Relaxed structures from a DFT study of iPrOH adsorbed on bare RuAl(110)

They can include metastable forms and reference structures, such as a clean host or a free molecule. Learned potentials proposed many of the starting structures, and made any amorphous part.

A slab (Al32C3H8ORu32), relaxed in r2SCAN+rVV10 with the first 32 atoms held:
76
Lattice="11.9071 0 0 -5.9535 8.4196 0 0 0 27" pbc="T T F"
Al 1.488 0 5
Al 4.465 0 5
Al 7.442 0 5
Al 10.419 0 5
Ru 0 2.105 5
Ru 2.977 2.105 5
Ru 5.954 2.105 5
Ru 8.93 2.105 5
Al -1.488 4.21 5
Al 1.488 4.21 5
Al 4.465 4.21 5
Al 7.442 4.21 5
Ru -2.977 6.315 5
Ru 0 6.315 5
Ru 2.977 6.315 5
Ru 5.954 6.315 5
Ru 0 0 7.105
Ru 2.977 0 7.105
Ru 5.954 0 7.105
Ru 8.93 0 7.105
Al -1.488 2.105 7.105
Al 1.488 2.105 7.105
Al 4.465 2.105 7.105
Al 7.442 2.105 7.105
Ru -2.977 4.21 7.105
Ru 0 4.21 7.105
Ru 2.977 4.21 7.105
Ru 5.954 4.21 7.105
Al -4.465 6.315 7.105
Al -1.488 6.315 7.105
Al 1.488 6.315 7.105
Al 4.465 6.315 7.105
Al 4.462 0.003 9.184
Al 7.444 0.003 9.188
Ru 0 2.103 9.192
Ru 2.973 2.11 9.191
Ru 5.952 2.112 9.193
Ru 8.935 2.111 9.192
Al -1.483 4.21 9.198
Al 1.479 4.21 9.185
Al 4.479 4.208 9.216
Al 7.432 4.208 9.213
Ru -2.972 6.309 9.187
Ru 0 6.317 9.191
Ru 2.973 6.309 9.191
Ru 5.951 6.306 9.19
Al -4.463 8.416 9.187
Al 4.463 8.416 9.186
Al -4.462 6.327 11.246
Ru 2.983 0.003 11.29
Ru 5.94 0 11.279
Al -1.484 2.106 11.29
Al 1.485 2.094 11.29
Al 4.458 2.119 11.274
Al 7.446 2.085 11.261
Ru -2.972 4.207 11.296
Ru 0.013 4.209 11.299
Ru 2.945 4.214 11.275
Al -1.488 6.308 11.285
Al 1.483 6.329 11.292
Al 4.463 6.306 11.271
Ru 2.984 8.415 11.287
Ru 5.95 8.418 11.28
Ru 5.971 4.208 11.391
H 8.587 4.326 13.482
O 5.941 4.18 13.653
H 5.023 4.436 13.81
H 6.858 5.978 14.129
C 8.167 4.317 14.507
C 6.803 4.957 14.533
H 8.122 3.28 14.842
H -3.046 4.877 15.135
C 6.187 4.977 15.916
H 5.191 5.426 15.893
H 6.109 3.964 16.315
H 6.803 5.572 16.592

A slab (Al32C3H8ORu32), relaxed in r2SCAN+rVV10 with the first 32 atoms held:
76
Lattice="11.9071 0 0 -5.9535 8.4196 0 0 0 27" pbc="T T F"
Al 1.488 0 5
Al 4.465 0 5
Al 7.442 0 5
Al 10.419 0 5
Ru 0 2.105 5
Ru 2.977 2.105 5
Ru 5.954 2.105 5
Ru 8.93 2.105 5
Al -1.488 4.21 5
Al 1.488 4.21 5
Al 4.465 4.21 5
Al 7.442 4.21 5
Ru -2.977 6.315 5
Ru 0 6.315 5
Ru 2.977 6.315 5
Ru 5.954 6.315 5
Ru 0 0 7.105
Ru 2.977 0 7.105
Ru 5.954 0 7.105
Ru 8.93 0 7.105
Al -1.488 2.105 7.105
Al 1.488 2.105 7.105
Al 4.465 2.105 7.105
Al 7.442 2.105 7.105
Ru -2.977 4.21 7.105
Ru 0 4.21 7.105
Ru 2.977 4.21 7.105
Ru 5.954 4.21 7.105
Al -4.465 6.315 7.105
Al -1.488 6.315 7.105
Al 1.488 6.315 7.105
Al 4.465 6.315 7.105
Al 1.485 0.004 9.185
Al 4.468 0.003 9.188
Ru -0.004 2.11 9.192
Ru 2.974 2.113 9.194
Ru 5.96 2.11 9.189
Ru 8.93 2.101 9.193
Al -1.498 4.21 9.188
Al 1.501 4.209 9.214
Al 4.452 4.209 9.211
Al 7.451 4.209 9.194
Ru -2.977 6.318 9.192
Ru -0.004 6.308 9.193
Ru 2.974 6.305 9.191
Ru 5.96 6.309 9.186
Al 1.486 8.415 9.186
Al 4.468 8.416 9.186
Al 4.473 6.324 11.244
Ru 0.005 0.001 11.293
Ru 2.966 0 11.279
Al 1.481 2.116 11.273
Al 4.474 2.084 11.256
Al 7.447 2.102 11.293
Al 10.416 2.098 11.29
Ru -2.969 4.209 11.303
Ru -0.026 4.214 11.276
Ru 5.967 4.205 11.28
Al -1.494 6.326 11.292
Al 1.489 6.305 11.276
Al 7.443 6.311 11.288
Ru 0.008 8.414 11.289
Ru 2.978 8.416 11.279
Ru 2.997 4.209 11.393
O 3.155 4.121 13.616
H 5.165 4.311 13.645
H 2.394 4.496 14.072
C 4.365 4.323 14.405
H 4.188 6.472 14.352
H 4.532 2.215 14.787
C 4.321 5.671 15.083
C 4.537 3.152 15.345
H 5.252 5.853 15.622
H 3.5 5.712 15.806
H 5.487 3.234 15.877
H 3.731 3.125 16.083

A slab (Al32C3H8ORu32), relaxed in rev-vdW-DF2 with the first 32 atoms held:
76
Lattice="11.9714 0 0 -5.9857 8.465 0 0 0 27.1458" pbc="T T F"
Al 1.496 0 5.027
Al 4.489 0 5.027
Al 7.482 0 5.027
Al 10.475 0 5.027
Ru 0 2.116 5.027
Ru 2.993 2.116 5.027
Ru 5.986 2.116 5.027
Ru 8.978 2.116 5.027
Al -1.496 4.233 5.027
Al 1.496 4.233 5.027
Al 4.489 4.233 5.027
Al 7.482 4.233 5.027
Ru -2.993 6.349 5.027
Ru 0 6.349 5.027
Ru 2.993 6.349 5.027
Ru 5.986 6.349 5.027
Ru 0 0 7.143
Ru 2.993 0 7.143
Ru 5.986 0 7.143
Ru 8.978 0 7.143
Al -1.496 2.116 7.143
Al 1.496 2.116 7.143
Al 4.489 2.116 7.143
Al 7.482 2.116 7.143
Ru -2.993 4.233 7.143
Ru 0 4.233 7.143
Ru 2.993 4.233 7.143
Ru 5.986 4.233 7.143
Al -4.489 6.349 7.143
Al -1.496 6.349 7.143
Al 1.496 6.349 7.143
Al 4.489 6.349 7.143
Al 4.486 0.004 9.227
Al 7.485 0.004 9.232
Ru 0 2.115 9.241
Ru 2.99 2.122 9.241
Ru 5.985 2.125 9.242
Ru 8.984 2.122 9.241
Al -1.492 4.233 9.238
Al 1.489 4.233 9.226
Ru -2.987 6.344 9.236
Ru 2.989 6.343 9.239
Ru 5.983 6.34 9.237
Ru 0 6.351 9.241
Al -4.487 8.463 9.231
Al 4.487 8.462 9.229
Al 4.504 4.231 9.261
Al 7.471 4.232 9.255
Ru 3.001 0.004 11.333
Ru 5.973 0.001 11.321
Al 7.486 2.098 11.345
Ru -2.984 4.232 11.337
Ru 0.013 4.233 11.338
Ru 2.958 4.236 11.322
Al 4.485 6.341 11.347
Al -4.485 6.364 11.324
Ru 3.001 8.463 11.33
Ru 5.98 8.464 11.323
Al -1.492 2.119 11.373
Al 1.493 2.104 11.373
Al 4.483 2.13 11.354
Ru 6.003 4.232 11.43
Al -1.496 6.344 11.368
Al 1.492 6.365 11.375
H 8.573 4.33 13.605
O 5.932 4.213 13.713
H 4.995 4.463 13.84
H 6.839 6.044 14.136
C 8.138 4.394 14.63
C 6.77 5.035 14.59
H 8.086 3.373 15.038
H -3.144 4.999 15.236
H 5.107 5.584 15.874
C 6.107 5.129 15.953
H 6.01 4.133 16.408
H 6.708 5.763 16.62

A slab (Al32C3H8ORu32), relaxed in vdW-DF2 with the first 32 atoms held:
76
Lattice="12.2309 0 0 -6.1155 8.6486 0 0 0 27.7344" pbc="T T F"
Al 1.528 0 5.136
Al 4.586 0 5.136
Al 7.644 0 5.136
Al 10.702 0 5.136
Ru 0 2.162 5.136
Ru 3.058 2.162 5.136
Ru 6.116 2.162 5.136
Ru 9.173 2.162 5.136
Al -1.529 4.324 5.136
Al 1.529 4.324 5.136
Al 4.586 4.324 5.136
Al 7.644 4.324 5.136
Ru -3.058 6.487 5.136
Ru 0 6.487 5.136
Ru 3.058 6.487 5.136
Ru 6.116 6.487 5.136
Ru 0 0 7.298
Ru 3.058 0 7.298
Ru 6.116 0 7.298
Ru 9.173 0 7.298
Al -1.528 2.162 7.298
Al 1.529 2.162 7.298
Al 4.586 2.162 7.298
Al 7.644 2.162 7.298
Ru -3.058 4.324 7.298
Ru 0 4.324 7.298
Ru 3.058 4.324 7.298
Ru 6.116 4.324 7.298
Al -4.586 6.487 7.298
Al -1.528 6.487 7.298
Al 1.529 6.487 7.298
Al 4.586 6.487 7.298
Al 4.583 0.003 9.427
Al 7.648 0.003 9.43
Ru 0 2.16 9.438
Ru 3.055 2.168 9.436
Ru 6.115 2.171 9.44
Ru 9.178 2.168 9.437
Al -1.522 4.324 9.432
Al 1.521 4.324 9.426
Ru -3.053 6.481 9.433
Ru 0 6.489 9.437
Ru 3.054 6.48 9.435
Ru 6.114 6.477 9.437
Al -4.583 8.646 9.43
Al 4.584 8.646 9.429
Al 4.606 4.324 9.463
Al 7.628 4.324 9.455
Ru 3.064 0.002 11.585
Ru 6.107 0 11.571
Al 7.649 2.148 11.589
Al -1.524 2.16 11.614
Al 1.525 2.151 11.614
Al 4.58 2.171 11.591
Ru -3.041 4.324 11.573
Ru 0.008 4.324 11.589
Ru 3.026 4.326 11.57
Al -4.582 6.498 11.571
Al -1.526 6.485 11.61
Al 1.525 6.499 11.615
Al 4.58 6.482 11.587
Ru 3.063 8.647 11.582
Ru 6.113 8.648 11.573
Ru 6.13 4.326 11.687
O 5.991 4.248 14.109
H 8.638 4.394 14.244
H 5.044 4.453 14.202
H 6.843 6.091 14.628
C 6.756 5.093 15.073
C 8.136 4.46 15.216
H 8.058 3.453 15.633
H -3.472 5.072 15.873
H 4.991 5.614 16.234
C 5.981 5.175 16.389
H 5.861 4.183 16.83
H 6.518 5.81 17.097
